Relaxed structures from a DFT study of these cases:
- the reaction C4H12NSi* + H2 → C4H13NSi + H* at a full inhibitor layer of bis(dimethylamino)dimethylsilane (bound by SiMe2(NMe2)2 + H* → SiC4H12N* + C2H7N; 1.8 per nm²) on amorphous Al2O3 with 7.2 OH per nm²
- the reaction C4H12NOSi* + H2 → C4H13NOSi + H* at a full inhibitor layer of bis(dimethylamino)dimethylsilane (bound by SiMe2(NMe2)2 + H* → SiC4H12N* + C2H7N; 1.8 per nm²) on amorphous Al2O3 with 7.2 OH per nm²
- H2 adsorbed on a full inhibitor layer of bis(dimethylamino)dimethylsilane (bound by SiMe2(NMe2)2 + H* → SiC4H12N* + C2H7N; 1.8 per nm²) on amorphous Al2O3 with 7.2 OH per nm²

They can include metastable forms and reference structures, such as a clean host or a free molecule. Learned potentials proposed many of the starting structures, and made any amorphous part.

A slab (Al36C8H36N2O61Si2), relaxed in r2SCAN+rVV10 with the first 52 atoms held:
145
Lattice="10.3634 0 0 -0.0736 10.699 0 0 0 30" pbc="T T F"
H 0.559 4.656 6
H 9.607 0.713 6.199
H 5.632 10.403 6.731
O 0.467 5.129 6.829
O 9.748 10.666 6.761
H 9.216 6.821 7.071
O 5.081 10.394 7.52
H 5.85 3.325 7.611
H 1.074 0.032 7.696
O 8.667 6.339 7.703
O 9.895 2.857 7.856
O 7.309 9.059 7.923
O 7.394 1.112 8.008
O 5.21 2.731 8.013
O 2.407 3.369 8.13
Al 9.449 4.684 8.081
Al 1.776 5.05 8.104
O 2.843 6.349 8.106
Al 8.641 10.293 8.097
O 1.708 0.529 8.281
Al 1.059 2.227 8.485
Al 5.694 1.061 8.626
O 7.882 4.029 8.639
O 9.609 8.793 8.656
Al 8.473 2.212 8.85
Al 5.698 9.097 8.78
Al 8.071 7.672 8.858
O 3.776 9.044 9.201
Al 3.864 3.176 9.336
O 0.419 4.942 9.326
O 9.387 0.712 9.424
Al 3.141 7.388 9.432
O 4.031 1.361 9.509
O 6.329 7.542 9.528
Al 2.936 10.63 9.5
O 5.972 10.427 9.972
Al 6.879 4.149 10.114
O 0.801 2.328 10.245
O 5.134 4.168 10.174
Al 10.305 8.272 10.16
O 1.593 7.613 10.329
O 9.011 7.104 10.36
O 7.605 2.534 10.503
O 2.728 4.054 10.619
Al 0.226 0.58 10.739
O 4.096 6.629 10.674
Al 0.954 4.024 10.781
O 1.936 10.629 10.955
O 7.274 5.504 11.122
Al 5.875 6.843 11.183
O 9.971 9.604 11.252
Al 4.009 4.947 11.604
Al 5.88 10.118 11.642
Al 8.892 5.934 11.702
O 10.054 4.545 11.951
Al 8.01 1.813 12.088
Al 1.991 7.263 12.083
O 9.739 1.325 12.213
O 6.365 8.453 12.205
O 4.383 10.534 12.506
O 6.881 0.549 12.58
O 2.475 5.642 12.568
O 5.235 5.97 12.616
O 0.271 7.414 12.659
Al 2.548 10.395 12.688
O 4.511 3.565 12.763
Al 10.099 9.117 12.894
O 2.723 8.535 13.068
O 7.626 3.116 13.178
O 2.311 1.421 13.334
O 8.614 5.918 13.512
O 0.871 10.229 13.535
Al 0.393 1.208 13.713
Al 3.495 2.588 13.829
Al 6.009 3.34 13.775
Al 9.675 4.358 13.808
Al 7.068 8.523 13.889
O 8.817 8.598 13.939
Al 5.356 0.235 14.042
O 0.315 2.92 14.323
Al 2.271 5.35 14.315
Al 5.132 6.154 14.319
O 5.073 1.913 14.495
O 0.55 5.512 14.538
Al 9.958 7.039 14.455
H 1.25 3.249 14.647
O 2.641 3.738 14.812
O 6.49 7.154 14.812
O 6.635 10.018 14.811
O 9.403 0.938 14.945
O 6.046 4.723 14.899
O 3.491 6.571 14.86
Al 2.835 8.327 14.941
O 3.911 9.951 14.917
Al 7.641 5.621 15.094
O 0.965 8.063 15.192
O 8.651 4.124 15.336
Al 8.054 10.676 15.699
Al 9.153 2.512 15.892
O 8.854 6.733 15.941
H 3.941 10.04 15.884
H 0.746 8.376 16.096
H 8.543 7.587 16.317
O 7.648 1.542 16.527
O 3.057 8.497 16.706
O 8.504 9.382 16.759
H 4.562 1.23 16.917
H 9.397 9.352 17.13
H 0.983 5.962 17.194
O 10.166 2.582 17.288
H 0.427 3.305 17.365
H 4.403 3.442 17.424
H 5.152 5.031 17.355
H 2.682 5.529 17.444
H 5.311 10.51 17.609
H 1.731 10.63 17.611
C 5.161 0.874 17.757
Si 6.744 1.838 17.92
C 5.094 4.106 17.944
C 1.844 6.099 17.856
H 7.468 5.329 17.975
Si 2.325 7.901 18.012
N 6.405 3.507 18.082
H 0.172 0.124 18.244
N 0.809 8.816 18.166
C 1.028 10.258 18.358
C 7.386 4.434 18.611
H 4.554 0.955 18.662
H 8.376 3.977 18.651
H 1.597 5.661 18.827
H 4.659 4.366 18.921
H 10.01 7.252 18.972
H 7.927 0.136 19.224
C 10.253 8.294 19.185
H 9.319 8.862 19.182
C 7.781 1.215 19.328
H 8.768 1.682 19.322
H 4.311 7.531 19.413
H 1.429 10.488 19.357
C 3.414 8.151 19.504
H 7.117 4.783 19.619
H 3.743 9.189 19.587
H 0.311 8.36 20.199
H 7.306 1.404 20.293
H 2.916 7.875 20.436

A slab (Al36C4H25NO61Si), relaxed in r2SCAN+rVV10 with the first 52 atoms held:
128
Lattice="10.3634 0 0 -0.0736 10.699 0 0 0 30" pbc="T T F"
H 0.559 4.656 6
H 9.607 0.713 6.199
H 5.632 10.403 6.731
O 0.467 5.129 6.829
O 9.748 10.666 6.761
H 9.216 6.821 7.071
O 5.081 10.394 7.52
H 5.85 3.325 7.611
H 1.074 0.032 7.696
O 8.667 6.339 7.703
O 9.895 2.857 7.856
O 7.309 9.059 7.923
O 7.394 1.112 8.008
O 5.21 2.731 8.013
O 2.407 3.369 8.13
Al 9.449 4.684 8.081
Al 1.776 5.05 8.104
O 2.843 6.349 8.106
Al 8.641 10.293 8.097
O 1.708 0.529 8.281
Al 1.059 2.227 8.485
Al 5.694 1.061 8.626
O 7.882 4.029 8.639
O 9.609 8.793 8.656
Al 8.473 2.212 8.85
Al 5.698 9.097 8.78
Al 8.071 7.672 8.858
O 3.776 9.044 9.201
Al 3.864 3.176 9.336
O 0.419 4.942 9.326
O 9.387 0.712 9.424
Al 3.141 7.388 9.432
O 4.031 1.361 9.509
O 6.329 7.542 9.528
Al 2.936 10.63 9.5
O 5.972 10.427 9.972
Al 6.879 4.149 10.114
O 0.801 2.328 10.245
O 5.134 4.168 10.174
Al 10.305 8.272 10.16
O 1.593 7.613 10.329
O 9.011 7.104 10.36
O 7.605 2.534 10.503
O 2.728 4.054 10.619
Al 0.226 0.58 10.739
O 4.096 6.629 10.674
Al 0.954 4.024 10.781
O 1.936 10.629 10.955
O 7.274 5.504 11.122
Al 5.875 6.843 11.183
O 9.971 9.604 11.252
Al 4.009 4.947 11.604
Al 5.876 10.114 11.638
Al 8.892 5.933 11.703
O 10.051 4.542 11.947
Al 8.013 1.813 12.087
Al 1.994 7.268 12.086
O 9.74 1.319 12.215
O 6.374 8.455 12.204
O 4.383 10.543 12.498
O 6.871 0.555 12.577
O 2.482 5.651 12.573
O 5.235 5.975 12.619
O 0.27 7.415 12.656
Al 2.551 10.393 12.679
O 4.517 3.562 12.762
Al 10.096 9.116 12.894
O 2.728 8.544 13.066
O 7.636 3.116 13.179
O 2.321 1.409 13.348
O 8.612 5.915 13.514
O 0.875 10.218 13.539
Al 0.397 1.198 13.719
Al 3.502 2.586 13.832
Al 6.015 3.342 13.778
Al 9.667 4.345 13.804
Al 7.078 8.518 13.89
Al 5.396 0.242 14.017
O 8.827 8.596 13.956
O 0.315 2.911 14.32
Al 2.273 5.361 14.321
Al 5.139 6.159 14.323
Al 9.961 7.022 14.446
O 5.084 1.91 14.495
O 0.546 5.49 14.528
H 1.251 3.25 14.635
O 2.639 3.741 14.801
O 6.5 7.156 14.817
O 6.672 10.022 14.799
O 9.408 0.931 14.946
O 6.051 4.727 14.896
O 3.503 6.579 14.875
Al 2.853 8.33 14.945
O 4.02 9.882 14.912
Al 7.646 5.621 15.111
O 0.995 8 15.173
O 8.652 4.118 15.339
Al 8.062 10.68 15.71
Al 9.163 2.508 15.891
O 8.873 6.73 15.943
H 4.172 9.895 15.869
H 0.97 8.012 16.141
H 8.584 7.576 16.342
O 7.651 1.55 16.524
O 2.957 8.458 16.731
O 8.472 9.41 16.822
H 4.58 0.951 16.94
H 4.664 4.686 17.086
H 2.704 9.243 17.219
O 10.175 2.55 17.285
H 0.457 3.251 17.372
H 4.121 3.057 17.46
H 6.915 5.369 17.569
H 9.053 9.612 17.557
H 5.513 10.342 17.619
C 5.236 0.67 17.766
C 4.757 3.868 17.81
Si 6.689 1.828 17.882
N 6.139 3.444 17.926
H 8.069 4.221 18.274
C 7.022 4.532 18.281
H 4.647 0.686 18.686
H 4.365 4.226 18.771
C 7.768 1.428 19.341
H 8.714 1.969 19.284
H 6.788 4.951 19.269
H 8.002 0.36 19.356
H 7.272 1.674 20.283

A slab (Al36C4H25NO61Si), relaxed in r2SCAN+rVV10 with the first 52 atoms held:
128
Lattice="10.3634 0 0 -0.0736 10.699 0 0 0 30" pbc="T T F"
H 0.559 4.656 6
H 9.607 0.713 6.198
H 5.632 10.403 6.731
O 0.467 5.129 6.828
O 9.748 10.666 6.761
H 9.216 6.821 7.071
O 5.081 10.394 7.52
H 5.85 3.325 7.611
H 1.074 0.032 7.696
O 8.667 6.339 7.703
O 9.895 2.857 7.856
O 7.309 9.059 7.923
O 7.394 1.112 8.008
O 5.21 2.731 8.013
O 2.407 3.369 8.13
Al 9.449 4.684 8.081
Al 1.776 5.05 8.104
O 2.843 6.349 8.106
Al 8.641 10.293 8.097
O 1.708 0.529 8.281
Al 1.059 2.227 8.485
Al 5.694 1.061 8.626
O 7.882 4.029 8.639
O 9.609 8.793 8.656
Al 8.473 2.212 8.85
Al 5.698 9.097 8.78
Al 8.071 7.672 8.858
O 3.776 9.044 9.201
Al 3.864 3.176 9.336
O 0.419 4.942 9.326
O 9.387 0.712 9.424
Al 3.141 7.388 9.432
O 4.031 1.361 9.509
O 6.329 7.542 9.528
Al 2.936 10.63 9.5
O 5.972 10.427 9.972
Al 6.879 4.149 10.114
O 0.801 2.328 10.245
O 5.134 4.168 10.174
Al 10.305 8.272 10.16
O 1.593 7.613 10.329
O 9.011 7.104 10.36
O 7.605 2.534 10.503
O 2.728 4.054 10.619
Al 0.226 0.58 10.739
O 4.096 6.629 10.674
Al 0.954 4.024 10.781
O 1.936 10.629 10.955
O 7.274 5.504 11.122
Al 5.875 6.843 11.183
O 9.971 9.604 11.252
Al 4.009 4.947 11.604
Al 5.886 10.119 11.641
Al 8.893 5.933 11.702
O 10.056 4.546 11.952
Al 8.013 1.813 12.087
Al 1.988 7.266 12.084
O 9.742 1.329 12.207
O 6.371 8.45 12.199
O 4.387 10.532 12.499
O 6.888 0.548 12.578
O 2.478 5.648 12.572
O 5.233 5.974 12.62
O 0.266 7.417 12.661
Al 2.551 10.397 12.69
O 4.511 3.567 12.758
Al 10.094 9.12 12.898
O 2.729 8.534 13.066
O 7.63 3.122 13.173
O 2.309 1.427 13.322
O 8.614 5.92 13.514
O 0.872 10.228 13.538
Al 0.391 1.208 13.708
Al 3.494 2.589 13.824
Al 6.01 3.339 13.766
Al 9.675 4.353 13.809
Al 7.064 8.513 13.882
Al 5.347 0.235 14.041
O 8.815 8.609 13.96
O 0.316 2.915 14.327
Al 2.271 5.353 14.316
Al 5.129 6.148 14.323
O 5.076 1.916 14.485
O 0.55 5.506 14.538
Al 9.955 7.032 14.459
H 1.249 3.246 14.648
O 2.644 3.74 14.81
O 6.49 7.149 14.812
O 6.624 10.003 14.8
O 9.374 0.939 14.91
O 6.045 4.717 14.898
O 3.492 6.571 14.882
Al 2.844 8.338 14.938
O 3.88 9.993 14.903
Al 7.639 5.617 15.096
O 0.977 8.041 15.174
O 8.649 4.119 15.336
Al 8.042 10.67 15.679
Al 9.132 2.498 15.884
O 8.854 6.726 15.945
H 3.884 10.093 15.871
H 0.806 8.402 16.053
H 8.572 7.574 16.347
O 7.63 1.526 16.514
O 3.009 8.621 16.693
O 8.52 9.404 16.774
H 4.545 1.41 16.928
O 10.133 2.504 17.287
H 2.981 7.878 17.295
H 0.436 3.183 17.383
H 4.634 3.669 17.401
H 5.521 5.186 17.487
H 8.983 9.652 17.577
H 5.191 10.623 17.579
C 5.122 0.995 17.756
Si 6.773 1.828 17.937
C 5.344 4.233 18.005
N 6.585 3.509 18.183
H 7.861 5.192 18.22
H 4.526 1.092 18.666
C 7.611 4.31 18.826
H 8.53 3.736 18.948
H 4.875 4.472 18.971
H 8.833 1.335 19.208
C 7.78 1.062 19.302
H 7.627 10.671 19.258
H 7.282 4.669 19.812
H 7.425 1.376 20.286
